Relaxed structures from a DFT study of the reaction Si-O + H2 → Si-H + H-O of one molecule with one Si-O bond in amorphous SiO2 with one OH group to six Si (modelled as Si36O75H6)

They can include metastable forms, forms that only their symmetry keeps from distorting, and reference structures, such as a clean host or a free molecule. Many lattices were held, and may come from another functional. Learned potentials proposed many of the starting structures, and made any amorphous part.

A cell of the film after the reaction (8 H, 75 O and 36 Si atoms), relaxed in r2SCAN+rVV10:
119
Lattice="12.1212 -0.1404 -0.359 -0.1419 11.7578 -0.3131 -0.3611 -0.3112 11.8695" pbc="T T T"
O 8.025 1.012 -0.177
O 9.375 9.556 -0.141
O 0.539 0.108 0.092
Si 7.709 4.386 0.214
Si 2.046 0.656 0.269
O 10.578 1.388 0.381
O 8.907 3.375 0.611
O 8.042 5.92 0.572
Si 9.068 1.772 0.794
O 1.87 2.167 0.8
Si 2.329 3.7 0.868
O 6.399 3.82 0.971
O 2.66 11.445 1.016
O 3.62 7.661 1.227
O 3.834 3.662 1.434
Si 9.85 9.263 1.376
O 11.466 9.297 1.417
O 1.39 4.625 1.803
O 9.463 7.763 1.833
Si 8.136 6.837 1.92
Si 5.232 4.192 2.002
O 6.929 7.936 1.972
O 5.172 5.785 2.171
O 8.874 1.271 2.315
O 0.586 7.123 2.345
O 9.22 10.404 2.328
Si 2.23 11.02 2.529
Si 4.107 6.93 2.58
O 1.756 9.48 2.659
Si 0.361 8.671 2.767
Si 1.332 5.804 2.906
O 5.894 10.213 2.856
O 1.171 0.265 3.249
O 8.201 5.846 3.178
Si 6.279 8.692 3.242
Si 9.368 0.109 3.346
O 2.847 6.24 3.335
O 5.556 3.528 3.431
O 3.474 11.171 3.529
O 4.875 7.931 3.589
O 5.725 0.942 3.812
Si 5.053 11.193 3.83
O 10.875 0.408 3.867
H 7.573 5.768 3.927
O 11.875 8.585 3.903
O 0.439 2.629 4.189
O 0.551 5.254 4.203
Si 0.278 1.028 4.344
O 3.414 2.334 4.266
Si 5.04 2.314 4.335
H 7.587 0.68 4.511
O 7.297 8.688 4.487
O 8.368 0.115 4.618
H 2.934 1.758 4.879
Si 0.32 3.951 5.115
O 10.968 3.783 5.424
Si 11.31 8.792 5.39
O 9.755 9.277 5.36
O 5.202 10.823 5.393
O 6.778 5.589 5.478
H 5.83 5.418 5.667
O 0.908 0.674 5.802
Si 8.278 8.743 5.76
H 6.058 10.652 5.814
O 5.512 2.482 5.874
H 3.572 5.013 5.961
O 11.495 7.42 6.22
O 1.452 4.02 6.293
O 8.52 7.266 6.343
O 4.423 4.844 6.391
O 0.07 10.07 6.475
Si 7.783 5.879 6.723
O 8.879 4.689 6.79
Si 10.363 4.104 6.893
O 7.529 9.679 6.881
Si 4.749 3.349 6.997
Si 0.603 -0.178 7.145
O 3.344 2.662 7.451
O 11.485 0.366 7.584
O 11.38 5.161 7.59
Si 1.962 3.488 7.737
Si 11.351 6.777 7.706
O 10.354 2.762 7.801
O 1.943 -0.114 8.052
O 7.053 6.095 8.144
O 5.79 3.485 8.215
H 10.096 7.179 8.332
Si 11.514 1.789 8.358
O 0.848 2.58 8.439
Si 7.354 9.768 8.499
O 2.372 4.694 8.744
H 7.146 5.452 8.86
O 0.476 7.377 9.001
O 5.978 9.069 9.023
O 3.635 10.248 8.983
O 7.249 11.337 8.961
Si 2.208 10.971 9.146
O 8.641 9.021 9.152
O 1.035 9.911 9.473
Si 5.723 3.2 9.804
O 11.348 1.551 9.94
Si 4.802 9.693 9.96
O 9.977 11.015 10.002
O 5.827 1.613 10.067
Si 0.505 8.541 10.127
Si 2.981 4.701 10.246
O 4.33 3.807 10.339
O 11.1 8.617 10.264
Si 9.712 9.447 10.286
Si 6.628 0.288 10.537
O 6.987 3.979 10.486
O 2.425 0.285 10.69
O 3.303 6.208 10.697
O 5.436 10.944 10.789
Si 10.996 0.403 11.02
O 4.159 8.638 10.989
O 1.914 4.032 11.255
O 1.537 8.103 11.296
Si 3.061 7.579 11.515

A cell of the film with the gas or its products, at a minimum along the reaction's path (8 H, 75 O and 36 Si atoms), relaxed in r2SCAN+rVV10:
119
Lattice="11.6697 0.0801 -0.1627 0.0801 11.7104 -0.3259 -0.1618 -0.3244 12.2447" pbc="T T T"
O 9.504 11.744 -0.445
O 7.928 6.949 -0.203
H 4.594 7.816 -0.234
O 1.974 2.82 -0.044
O 1.56 8.614 0.082
Si 1.926 4.415 0.169
Si 1.665 1.271 0.261
O 0.091 1.066 0.379
Si 5.326 2.621 0.414
O 9.58 2.608 0.417
O 6.926 2.674 0.591
O 4.817 1.088 0.668
Si 10.247 1.139 0.736
Si 8.244 7.108 1.366
O 4.634 3.574 1.505
O 2.386 0.799 1.638
O 2.245 4.732 1.724
O 9.67 6.375 1.678
Si 1.281 8.657 1.681
O 4.322 10.638 1.771
Si 3.954 0.491 1.926
O 8.411 8.625 1.956
O 0.341 9.945 1.966
O 0.537 7.258 2.073
O 7.004 6.413 2.171
O 10.221 0.88 2.326
Si 3.682 4.506 2.423
O 2.658 8.753 2.534
O 4.406 5.915 2.601
O 5.278 8.368 2.638
Si 10.891 6.817 2.675
Si 4.09 9.438 2.837
H 0.403 10.457 2.784
Si 5.661 6.837 2.973
O 4.384 1.259 3.262
Si 8.986 8.874 3.469
O 11.233 5.523 3.565
O 10.367 8.036 3.617
Si 10.663 1.369 3.798
O 11.013 2.946 3.771
O 3.441 3.729 3.81
O 9.206 10.414 3.842
O 0.327 0.452 4.424
Si 3.865 2.285 4.384
O 4.162 10.012 4.353
Si 10.692 4.345 4.507
O 7.952 8.271 4.537
O 5.905 6.655 4.567
O 7.005 0.043 4.868
O 9.479 1.137 4.878
O 9.095 4.454 4.86
Si 8.64 11.538 4.872
H 6.469 0.818 5.085
O 2.594 1.671 5.14
O 5.179 2.467 5.302
Si 7.011 7.405 5.487
Si 1.426 0.668 5.613
O 2.144 10.942 5.692
Si 3.697 10.448 5.839
O 11.474 4.437 5.923
Si 8.308 4.749 6.259
O 7.831 6.284 6.299
O 8.872 11.086 6.418
O 7.069 3.757 6.502
O 6.335 8.415 6.523
Si 5.539 3.287 6.647
O 4.461 0.011 6.735
O 4.511 4.531 6.768
O 0.721 1.38 6.863
O 3.9 9.233 6.894
O 9.353 4.578 7.491
Si 10.976 4.622 7.455
Si 5.126 8.405 7.585
O 11.116 10.372 7.612
Si 9.808 11.329 7.711
O 2.35 5.785 7.791
O 1.06 8.176 7.796
O 5.37 2.234 7.861
Si 3.934 5.486 7.943
O 4.672 6.904 7.912
O 10.172 1.181 8.043
Si 4.744 0.773 8.15
O 11.459 6.017 8.072
Si -0.019 1.74 8.246
O 11.562 3.406 8.327
Si 1.198 6.699 8.463
Si 0.63 9.536 8.576
O 1.929 10.499 8.676
O 5.692 9.036 8.947
O 5.8 -0.074 9.015
O 3.37 0.921 8.998
H 8.145 5.855 9.051
O 9.075 11.03 9.109
O 4.212 4.649 9.286
O 0.804 1.154 9.491
O 7.292 5.891 9.504
Si 2.106 0.215 9.707
Si 5.794 10.414 9.767
O 1.452 6.919 10.053
O 0.153 9.175 10.091
O 7.945 1.424 10.679
O 4.457 10.452 10.654
O 7.105 10.593 10.7
Si 8.315 -0.171 10.805
Si 4.363 4.387 10.852
Si 0.535 7.886 11.015
Si 7.189 5.471 11.058
O 4.724 2.819 11.181
O 2.168 0.088 11.316
O 8.023 4.077 11.295
O 10.814 7.251 11.269
H 4.404 11.156 11.318
O 5.614 5.256 11.415
O 2.954 4.768 11.551
H 10.947 6.365 11.649
Si 8.034 2.563 11.843
H 4.231 8.174 11.786
H 11.236 4.084 11.901
O 0.289 4.646 12.006

A cell of the film with the gas or its products, at a minimum along the reaction's path (8 H, 75 O and 36 Si atoms), relaxed in r2SCAN+rVV10:
119
Lattice="11.6697 0.0801 -0.1627 0.0801 11.7104 -0.3259 -0.1618 -0.3244 12.2447" pbc="T T T"
H 11.004 6.792 -0.321
H 4.948 10.611 -0.281
O 2.07 2.908 -0.077
O 8.165 6.963 -0.063
O 1.539 8.58 0.125
Si 2.053 4.489 0.23
Si 1.792 1.375 0.33
O 9.701 2.681 0.443
O 0.231 1.126 0.541
Si 5.495 2.729 0.486
O 5.048 1.186 0.733
O 7.079 2.885 0.735
Si 10.351 1.22 0.786
O 4.715 3.651 1.546
Si 8.409 7.089 1.517
O 2.578 0.975 1.697
Si 1.364 8.674 1.746
O 2.309 4.738 1.81
O 4.472 10.755 1.788
O 9.824 6.364 1.915
Si 4.14 0.632 1.964
O 0.418 9.96 2.018
O 8.543 8.607 2.096
O 7.114 6.417 2.246
O 0.674 7.28 2.269
O 10.227 0.976 2.387
Si 3.786 4.601 2.457
O 4.468 6.042 2.542
O 2.793 8.859 2.509
O 5.413 8.447 2.604
Si 4.234 9.526 2.835
Si 11.04 6.838 2.915
H 0.442 10.453 2.85
Si 5.749 6.904 2.97
O 4.571 1.376 3.319
Si 9.085 8.868 3.614
O 10.504 8.106 3.785
Si 10.633 1.433 3.887
O 10.94 3.023 3.942
O 3.669 3.889 3.891
O 11.361 5.601 3.91
O 9.218 10.425 3.932
Si 4.003 2.405 4.419
O 4.36 10.061 4.369
O 0.337 0.561 4.479
O 6.977 0.138 4.65
O 5.936 6.711 4.571
O 8.074 8.212 4.677
Si 10.734 4.39 4.776
Si 8.538 11.56 4.87
H 6.42 0.868 4.958
O 9.455 1.127 4.964
O 2.647 1.815 5.023
O 9.144 4.606 5.107
O 5.244 2.498 5.445
O 2.316 11.07 5.539
Si 1.537 0.787 5.557
Si 7.001 7.43 5.559
Si 3.825 10.545 5.817
O 11.455 4.282 6.239
O 8.458 11.035 6.422
Si 8.315 4.842 6.489
O 7.692 6.321 6.502
O 6.248 8.494 6.487
O 7.151 3.749 6.694
Si 5.606 3.305 6.798
O 4.591 0.02 6.874
O 0.999 1.472 6.906
O 4.61 4.58 6.89
O 3.818 9.307 6.898
H 1.887 9.301 7.349
O 10.685 0.063 7.417
O 0.97 9.597 7.452
Si 5.079 8.49 7.59
Si 9.559 10.846 7.599
Si 10.856 4.101 7.745
O 9.356 4.734 7.743
O 10.114 9.325 7.754
O 2.37 5.653 7.92
O 4.579 7.009 7.936
O 5.401 2.258 8.011
Si 3.98 5.526 8.041
O 0.129 7.162 7.99
Si -0.033 1.149 8.097
O 10.774 2.566 8.217
Si 11.6 8.825 8.179
Si 4.7 0.833 8.303
Si 1.067 6.087 8.766
O 5.695 9.169 8.9
O 3.233 1.051 8.962
O 0.137 4.767 8.992
H 8.264 6.021 9.145
H 2.552 10.423 9.101
O 9.094 11.349 9.052
O 5.565 0.021 9.384
O 0.72 0.673 9.436
O 4.375 4.792 9.41
O 7.429 6.095 9.626
Si 2.198 0.095 9.793
O 0.188 8.945 9.954
Si 5.82 10.387 9.954
O 1.478 6.724 10.198
O 7.249 10.594 10.696
Si 8.382 -0.059 10.828
O 7.916 1.507 10.805
Si 4.544 4.502 10.969
O 4.674 10.057 11.033
Si 7.354 5.571 11.149
Si 0.55 7.786 11.055
O 4.926 2.932 11.245
H 0.124 4.573 11.19
O 8.155 4.152 11.286
O 10.792 7.218 11.311
O 2.279 0.164 11.402
O 5.779 5.392 11.534
O 3.14 4.845 11.69
Si 8.146 2.671 11.92
O 9.402 -0.192 12.1
O 0.445 4.775 12.084

A cell of the film after the reaction (8 H, 75 O and 36 Si atoms), relaxed in r2SCAN+rVV10:
119
Lattice="11.6697 0.0801 -0.1627 0.0801 11.7104 -0.3259 -0.1618 -0.3244 12.2447" pbc="T T T"
H 10.983 6.752 -0.331
O 9.579 0.138 -0.135
O 2.104 2.895 -0.055
O 8.14 6.952 -0.02
O 1.508 8.556 0.12
Si 2.051 4.484 0.21
Si 1.782 1.375 0.368
Si 5.462 2.731 0.48
O 9.669 2.684 0.478
O 0.217 1.174 0.582
O 4.985 1.183 0.713
O 7.047 2.847 0.731
Si 10.336 1.231 0.813
O 4.693 3.66 1.533
Si 8.4 7.074 1.558
O 2.558 0.974 1.742
Si 1.354 8.651 1.742
O 2.303 4.781 1.782
O 4.445 10.747 1.829
O 9.816 6.349 1.947
Si 4.119 0.608 1.983
O 0.426 9.95 2.02
O 8.535 8.593 2.138
O 7.118 6.391 2.3
O 0.656 7.267 2.276
O 10.202 0.967 2.407
Si 3.763 4.606 2.454
O 2.793 8.809 2.485
O 4.474 6.025 2.593
O 5.419 8.424 2.591
Si 4.226 9.486 2.823
Si 11.034 6.829 2.939
H 0.429 10.417 2.866
Si 5.752 6.896 3.009
O 4.62 1.393 3.287
Si 9.088 8.868 3.649
O 10.503 8.095 3.814
Si 10.617 1.436 3.9
O 10.932 3.025 3.941
O 3.607 3.864 3.867
O 11.367 5.596 3.935
O 9.241 10.425 3.962
Si 4.002 2.393 4.387
O 4.341 9.972 4.374
O 0.311 0.557 4.496
O 5.934 6.743 4.615
O 6.975 0.096 4.675
O 8.075 8.239 4.728
Si 10.732 4.383 4.79
H 6.416 0.84 4.939
Si 8.546 11.563 4.89
O 9.433 1.148 4.975
O 2.662 1.747 4.962
O 9.143 4.605 5.122
O 5.245 2.533 5.401
Si 1.542 0.756 5.539
O 2.281 11.015 5.501
Si 7.009 7.444 5.606
Si 3.799 10.521 5.788
O 11.451 4.256 6.253
Si 8.313 4.834 6.504
O 7.713 6.324 6.529
O 8.498 11.073 6.451
O 6.263 8.496 6.558
O 4.546 0.063 6.743
O 7.124 3.765 6.694
Si 5.577 3.331 6.764
O 1.082 1.47 6.905
O 4.58 4.603 6.85
O 3.833 9.347 6.939
O 10.789 0.026 7.386
H 1.915 9.241 7.385
O 0.989 9.516 7.443
Si 5.063 8.484 7.628
Si 9.629 10.864 7.594
O 10.119 9.32 7.737
Si 10.853 4.052 7.757
O 9.347 4.671 7.758
O 2.338 5.621 7.925
O 4.524 7.009 7.922
O 5.326 2.282 7.962
Si 3.95 5.518 8.025
O 0.08 7.113 8
Si 0.052 1.121 8.094
Si 4.773 0.785 8.2
O 10.814 2.512 8.216
Si 11.591 8.785 8.172
Si 1.037 6.052 8.773
O 5.878 -0.044 9.024
O 0.121 4.725 9.013
O 5.638 9.093 8.995
O 3.397 0.831 9.053
O 9.24 11.409 9.056
H 8.287 6.023 9.184
H 2.457 10.289 9.199
O 0.829 0.667 9.421
O 4.383 4.779 9.38
O 7.447 6.106 9.654
Si 5.916 10.465 9.798
Si 2.25 -0.013 9.852
O 0.159 8.914 9.95
O 1.455 6.701 10.196
O 7.325 10.58 10.591
Si 8.446 -0.047 10.803
O 7.931 1.505 10.802
O 4.676 10.57 10.811
Si 4.536 4.496 10.943
Si 0.52 7.759 11.052
O 4.916 2.925 11.231
H 0.125 4.542 11.152
Si 7.343 5.573 11.172
O 8.131 4.147 11.31
O 10.765 7.181 11.306
O 2.247 0.129 11.46
O 5.761 5.389 11.524
H 4.716 11.291 11.463
O 3.125 4.836 11.648
Si 8.126 2.662 11.932
O 0.432 4.734 12.054

A cell of the film after the gas was taken out (6 H, 75 O and 36 Si atoms), relaxed in r2SCAN+rVV10:
117
Lattice="11.6697 0.0801 -0.1627 0.0801 11.7104 -0.3259 -0.1618 -0.3244 12.2447" pbc="T T T"
O 9.502 11.751 -0.445
O 7.934 6.963 -0.22
O 1.986 2.817 -0.058
O 1.613 8.582 0.083
Si 1.925 4.409 0.175
Si 1.664 1.271 0.252
O 0.088 1.081 0.366
Si 5.319 2.621 0.422
O 9.572 2.614 0.429
O 6.919 2.67 0.605
O 4.805 1.09 0.67
Si 10.247 1.145 0.734
Si 8.244 7.115 1.352
O 4.628 3.569 1.518
O 2.375 0.799 1.633
O 2.23 4.709 1.736
O 9.669 6.381 1.667
Si 1.296 8.646 1.676
O 4.312 10.648 1.785
Si 3.943 0.5 1.931
O 8.407 8.63 1.947
O 0.348 9.937 1.924
O 6.998 6.416 2.146
O 0.546 7.252 2.068
O 10.235 0.876 2.324
Si 3.675 4.506 2.429
O 4.393 5.922 2.578
O 5.271 8.371 2.611
O 2.654 8.761 2.558
Si 10.892 6.819 2.664
H 0.4 10.456 2.739
Si 4.091 9.443 2.847
Si 5.653 6.839 2.947
O 4.36 1.269 3.271
Si 8.985 8.872 3.46
O 11.227 5.524 3.556
O 10.373 8.044 3.599
Si 10.676 1.367 3.796
O 11.02 2.945 3.766
O 3.445 3.746 3.828
O 9.196 10.411 3.843
O 0.344 0.454 4.418
Si 3.86 2.297 4.399
O 4.185 10.002 4.368
Si 10.694 4.344 4.5
O 5.896 6.653 4.54
O 7.959 8.249 4.525
O 7.012 0.063 4.86
O 9.497 1.13 4.879
O 9.098 4.447 4.856
Si 8.643 11.541 4.871
H 6.476 0.833 5.094
O 2.591 1.693 5.169
O 5.178 2.47 5.312
Si 7.003 7.392 5.466
Si 1.431 0.669 5.619
O 2.16 10.945 5.687
Si 3.711 10.448 5.849
O 11.478 4.441 5.915
Si 8.309 4.741 6.254
O 7.807 6.266 6.285
O 8.865 11.086 6.418
O 7.089 3.729 6.507
O 6.327 8.406 6.497
Si 5.55 3.286 6.657
O 4.472 0.011 6.751
O 4.546 4.548 6.778
O 0.703 1.355 6.871
O 3.908 9.237 6.911
Si 10.982 4.626 7.447
O 9.359 4.596 7.486
Si 5.143 8.409 7.586
O 11.094 10.365 7.638
Si 9.788 11.326 7.721
O 2.367 5.802 7.76
O 1.057 8.184 7.793
O 5.368 2.239 7.873
Si 3.946 5.497 7.947
O 4.687 6.914 7.941
O 10.154 1.178 8.055
O 11.477 6.015 8.068
Si 4.734 0.783 8.165
Si -0.036 1.735 8.249
O 11.554 3.403 8.316
Si 1.214 6.703 8.448
Si 0.629 9.539 8.58
O 1.919 10.517 8.654
O 5.746 9.05 8.928
O 3.348 0.942 8.993
H 8.154 5.808 9.044
O 5.769 -0.055 9.062
O 9.039 11.03 9.112
O 4.188 4.654 9.294
O 0.783 1.159 9.501
O 7.301 5.875 9.494
Si 2.09 0.225 9.701
Si 5.785 10.409 9.786
O 1.483 6.915 10.037
O 0.193 9.177 10.106
O 7.938 1.435 10.688
O 4.435 10.368 10.656
O 7.085 10.611 10.73
Si 8.299 -0.163 10.815
Si 4.358 4.405 10.861
Si 0.577 7.876 11.015
Si 7.184 5.48 11.054
O 4.729 2.84 11.192
O 2.167 0.082 11.309
O 8.006 4.084 11.314
O 10.854 7.245 11.267
H 4.33 11.062 11.321
O 5.604 5.292 11.406
O 2.952 4.78 11.571
H 10.982 6.355 11.639
Si 8.024 2.568 11.857
H 11.231 4.076 11.917
O 0.287 4.635 12.009

A cell of the film with the gas or its products, at a minimum along the reaction's path (8 H, 75 O and 36 Si atoms), relaxed in r2SCAN+rVV10:
119
Lattice="11.6697 0.0801 -0.1627 0.0801 11.7104 -0.3259 -0.1618 -0.3244 12.2447" pbc="T T T"
O 7.951 6.986 -0.193
O 9.505 0.136 -0.126
O 2.217 2.838 -0.05
O 1.597 8.498 0.145
Si 1.693 1.344 0.241
Si 1.993 4.418 0.182
O 0.099 1.452 0.322
H 0.206 10.615 0.324
Si 5.29 2.63 0.468
O 9.508 2.677 0.546
O 6.89 2.633 0.635
O 4.741 1.106 0.71
Si 10.294 1.256 0.745
Si 8.277 7.079 1.379
O 2.303 0.776 1.638
O 4.647 3.591 1.58
O 2.248 4.74 1.746
O 9.681 6.296 1.673
Si 1.324 8.517 1.752
O 4.25 10.642 1.816
Si 3.874 0.495 1.961
O 8.484 8.581 1.989
O 0.568 7.12 2.095
O 7.023 6.396 2.178
O 0.35 9.737 2.182
O 10.381 0.844 2.3
Si 3.674 4.526 2.472
O 4.406 5.934 2.638
O 5.326 8.379 2.596
O 2.712 8.647 2.582
Si 10.908 6.692 2.682
Si 4.113 9.407 2.858
H 0.558 10.366 2.888
Si 5.681 6.846 2.97
O 4.281 1.262 3.301
O 11.265 5.381 3.529
Si 9.063 8.799 3.503
O 10.38 7.869 3.671
Si 10.776 1.269 3.807
O 11.144 2.837 3.845
O 3.391 3.752 3.854
O 9.368 10.327 3.871
O 0.44 0.343 4.431
Si 3.845 2.316 4.431
O 4.215 9.95 4.389
Si 10.762 4.242 4.53
O 5.912 6.696 4.569
O 7.975 8.291 4.569
O 7.108 -0.066 4.841
O 9.57 1.032 4.859
O 9.164 4.324 4.874
Si 8.738 11.437 4.881
O 2.612 1.703 5.256
O 5.172 2.523 5.305
H 6.411 0.129 5.481
Si 7.052 7.379 5.495
Si 1.48 0.634 5.66
O 2.251 10.943 5.775
O 11.537 4.424 5.941
Si 3.791 10.417 5.878
Si 8.366 4.682 6.25
O 7.884 6.213 6.22
O 8.915 11.035 6.448
O 7.138 3.69 6.527
O 6.412 8.339 6.6
O 4.621 -0.03 6.727
Si 5.587 3.29 6.654
O 4.639 4.595 6.805
O 0.673 1.31 6.863
O 3.999 9.23 6.96
O 9.402 4.577 7.497
Si 11.025 4.604 7.468
Si 5.213 8.395 7.67
O 11.125 10.331 7.69
O 2.415 5.78 7.758
O 1.105 8.145 7.801
Si 9.822 11.297 7.758
O 5.374 2.237 7.866
Si 3.995 5.495 7.981
O 10.173 1.152 8.091
O 11.525 5.985 8.097
O 4.71 6.926 8.06
Si 4.793 0.765 8.16
Si -0.018 1.708 8.259
O -0.085 3.293 8.497
Si 1.265 6.667 8.466
Si 0.657 9.479 8.61
O 1.944 10.452 8.719
O 3.384 0.858 8.956
O 5.807 9.071 9
O 5.84 -0.04 9.074
H 8.215 5.781 9.072
O 9.053 11.033 9.145
O 4.203 4.618 9.309
O 0.832 1.129 9.484
O 7.361 5.895 9.511
Si 2.124 0.183 9.709
Si 5.84 10.448 9.83
O 1.546 6.865 10.057
O 0.202 9.062 10.112
O 7.978 1.487 10.71
O 4.476 10.445 10.68
Si 8.341 -0.108 10.841
O 7.125 10.674 10.792
Si 4.381 4.438 10.884
Si 0.605 7.783 11.045
Si 7.2 5.513 11.07
O 4.745 2.879 11.239
O 2.151 0.089 11.323
O 10.889 7.121 11.265
O 7.975 4.104 11.366
O 5.614 5.355 11.397
H 4.395 11.132 11.359
O 2.988 4.856 11.597
H 11.021 6.227 11.628
H -0.007 10.388 11.837
Si 7.996 2.593 11.911
H 11.301 3.943 11.956
O 0.325 4.527 11.988

A cell of the film after the reaction (8 H, 75 O and 36 Si atoms), relaxed in r2SCAN+rVV10:
119
Lattice="11.6697 0.0801 -0.1627 0.0801 11.7104 -0.3259 -0.1618 -0.3244 12.2447" pbc="T T T"
H 5.011 10.304 -0.313
O 1.898 2.618 -0.065
H 11.275 4.322 -0.133
O 7.814 7.014 -0.143
O 9.506 0.188 0.042
Si 1.831 4.216 0.134
O 1.667 8.549 0.106
Si 1.352 1.133 0.351
Si 5.269 2.579 0.443
O 9.447 2.741 0.646
O 6.856 2.708 0.659
O 4.867 1.044 0.751
Si 10.113 1.303 1.076
O 0.018 1.489 1.22
O 2.375 0.448 1.418
Si 8.219 7.096 1.418
O 4.531 3.515 1.514
O 9.662 6.365 1.638
O 2.154 4.633 1.671
Si 1.294 8.624 1.687
O 4.435 10.586 1.786
Si 3.907 0.415 1.895
O 0.301 9.88 1.943
O 0.556 7.221 2.063
O 8.409 8.595 2.056
O 7.005 6.342 2.22
Si 3.58 4.465 2.403
O 9.834 0.867 2.61
O 4.349 5.859 2.575
Si 10.906 6.745 2.637
O 5.26 8.279 2.554
O 2.648 8.787 2.572
H 0.43 10.479 2.692
Si 4.126 9.383 2.837
Si 5.621 6.757 2.959
O 4.084 1.202 3.281
O 11.261 5.395 3.438
O 10.394 7.913 3.65
Si 9.026 8.781 3.567
O 3.315 3.736 3.811
O 10.964 2.846 3.945
Si 10.58 1.28 3.99
O 9.287 10.285 4.06
O 0.317 0.376 4.439
Si 3.735 2.299 4.403
O 4.263 9.891 4.372
Si 10.712 4.331 4.504
O 5.827 6.637 4.565
O 7.983 8.125 4.59
O 9.124 4.54 4.841
O 7.052 -0.073 5.018
Si 8.664 11.39 5.089
O 9.528 0.989 5.184
O 2.495 1.754 5.265
O 5.071 2.496 5.272
Si 6.957 7.326 5.503
H 6.309 -0.04 5.642
Si 1.41 0.629 5.641
O 2.283 10.964 5.676
Si 3.799 10.388 5.836
O 11.512 4.53 5.899
Si 8.323 4.715 6.248
O 7.159 3.623 6.397
O 7.693 6.189 6.364
O 6.321 8.389 6.515
Si 5.608 3.242 6.591
O 4.752 -0.145 6.691
O 8.812 10.964 6.658
O 4.692 4.56 6.827
O 0.597 1.201 6.895
O 3.919 9.214 6.954
Si 11.013 4.635 7.436
O 9.389 4.601 7.469
Si 5.172 8.415 7.639
O 2.449 5.79 7.737
O 11.126 10.331 7.722
O 5.523 2.151 7.796
O 1.119 8.165 7.809
Si 9.82 11.275 7.884
Si 4.027 5.484 7.977
Si 4.753 0.766 8.067
O 11.553 5.986 8.106
O 4.729 6.931 8.055
O 10.145 1.138 8.199
Si -0.05 1.7 8.28
O 11.567 3.372 8.258
O 3.2 1.038 8.417
Si 1.296 6.675 8.449
Si 0.701 9.517 8.609
O 1.968 10.526 8.63
O 5.822 9.143 8.924
H 8.032 5.951 9.14
O 5.418 -0.013 9.316
O 4.215 4.609 9.309
O 9.157 11.013 9.325
Si 2.205 0.316 9.474
O 0.847 1.182 9.518
O 7.173 5.93 9.58
Si 5.811 10.405 9.921
O 1.603 6.887 10.035
O 0.301 9.136 10.137
O 8.001 1.501 10.785
O 7.13 10.713 10.803
O 2.848 0.288 10.948
Si 4.3 4.332 10.877
H 3.521 11.238 10.852
Si 8.386 -0.082 10.967
Si 0.669 7.816 11.02
O 4.614 10.085 10.996
Si 7.071 5.515 11.137
O 4.72 2.781 11.195
O 10.96 7.143 11.235
O 7.937 4.146 11.382
O 2.832 4.604 11.499
O 5.493 5.272 11.483
H 11.088 6.22 11.526
H 0.629 -0.133 11.639
Si 7.974 2.644 11.957
O 0.191 4.457 11.972

A cell of the film after the gas was taken out (6 H, 75 O and 36 Si atoms), relaxed in r2SCAN+rVV10:
117
Lattice="11.6697 0.0801 -0.1627 0.0801 11.7104 -0.3259 -0.1618 -0.3244 12.2447" pbc="T T T"
O 9.53 11.708 -0.403
O 7.982 6.934 -0.213
O 1.969 2.816 -0.034
O 1.653 8.574 0.148
Si 1.951 4.411 0.177
O 0.127 1.008 0.346
Si 1.698 1.258 0.25
Si 5.362 2.589 0.455
O 9.623 2.571 0.464
O 6.963 2.651 0.636
O 4.856 1.059 0.716
Si 10.299 1.1 0.757
Si 8.297 7.087 1.358
O 4.651 3.541 1.535
O 2.404 0.778 1.628
O 2.264 4.725 1.732
O 9.715 6.336 1.67
Si 1.326 8.622 1.74
O 4.326 10.627 1.821
Si 3.965 0.482 1.962
O 8.478 8.601 1.951
O 0.368 9.899 2.007
O 0.579 7.222 2.111
O 7.046 6.403 2.159
O 10.311 0.842 2.347
Si 3.699 4.493 2.433
O 4.44 5.898 2.583
O 5.306 8.35 2.616
O 2.684 8.735 2.623
Si 10.927 6.759 2.687
H 0.449 10.444 2.802
Si 4.128 9.417 2.878
Si 5.696 6.819 2.952
O 4.342 1.246 3.313
Si 9.034 8.836 3.472
O 11.276 5.452 3.553
O 10.38 7.95 3.651
Si 10.727 1.311 3.833
O 11.077 2.887 3.837
O 3.43 3.737 3.825
O 9.31 10.367 3.855
O 0.402 0.402 4.449
Si 3.869 2.305 4.423
O 4.247 9.967 4.403
Si 10.743 4.302 4.532
O 5.933 6.635 4.547
O 7.952 8.287 4.523
O 7.075 -0.035 4.889
O 9.538 1.062 4.902
O 9.146 4.413 4.874
Si 8.708 11.458 4.903
O 2.612 1.713 5.229
O 5.178 2.514 5.321
H 6.376 0.132 5.535
Si 7.034 7.389 5.466
Si 1.472 0.661 5.656
O 2.244 10.961 5.742
Si 3.78 10.432 5.879
O 11.516 4.445 5.95
Si 8.349 4.741 6.258
O 7.876 6.276 6.261
O 7.118 3.751 6.519
O 6.348 8.377 6.515
O 8.913 11.017 6.457
O 4.617 -0.025 6.743
Si 5.583 3.297 6.661
O 4.586 4.565 6.812
O 0.696 1.327 6.889
O 3.951 9.238 6.96
O 9.383 4.605 7.506
Si 11.007 4.617 7.479
Si 5.185 8.396 7.625
O 11.133 10.327 7.692
O 2.405 5.774 7.844
Si 9.821 11.276 7.77
O 5.423 2.233 7.873
O 1.105 8.155 7.863
Si 3.991 5.486 7.999
O 4.712 6.915 8.009
O 10.169 1.133 8.103
O 11.513 5.988 8.128
Si 4.793 0.78 8.169
Si -0.029 1.709 8.273
O 11.549 3.374 8.34
Si 1.248 6.674 8.523
Si 0.677 9.517 8.635
O 1.96 10.502 8.681
O 3.368 0.927 8.927
O 5.82 9.055 8.942
H 8.185 5.686 9.046
O 5.79 -0.045 9.118
O 9.058 10.98 9.153
O 4.265 4.62 9.323
O 0.817 1.147 9.514
O 7.346 5.813 9.512
Si 2.133 0.224 9.693
Si 5.814 10.399 9.821
O 1.5 6.893 10.112
O 0.254 9.179 10.169
O 7.988 1.404 10.723
O 4.454 10.311 10.669
O 7.101 10.601 10.78
Si 8.33 -0.196 10.857
Si 4.413 4.362 10.889
Si 7.236 5.435 11.076
Si 0.61 7.875 11.082
O 4.768 2.793 11.219
O 2.252 0.115 11.3
O 8.072 4.049 11.346
O 10.87 7.281 11.337
H 4.298 10.999 11.33
O 5.661 5.24 11.447
O 2.998 4.746 11.574
H 10.974 6.388 11.708
Si 8.076 2.535 11.894
H 11.271 4.098 11.86
O 0.326 4.66 12.003
